Relaxed crystal structures

NdN (Fm-3m), relaxed in PBE:
{"group": "Fm-3m", "cell": {"a": 5.167}, "sites": [["Nd", "4a", 0, 0, 0], ["N", "4b", 0.5, 0.5, 0.5]]}

TbN (Fm-3m), relaxed in PBE:
{"group": "Fm-3m", "cell": {"a": 4.947}, "sites": [["Tb", "4a", 0, 0, 0], ["N", "4b", 0.5, 0.5, 0.5]]}

PbS (Fm-3m), relaxed in PBE:
{"group": "Fm-3m", "cell": {"a": 6.008}, "sites": [["Pb", "4a", 0, 0, 0], ["S", "4b", 0.5, 0.5, 0.5]]}

BaPt (Fm-3m), relaxed in PBE:
{"group": "Fm-3m", "cell": {"a": 6.428}, "sites": [["Ba", "4a", 0, 0, 0], ["Pt", "4b", 0.5, 0.5, 0.5]]}
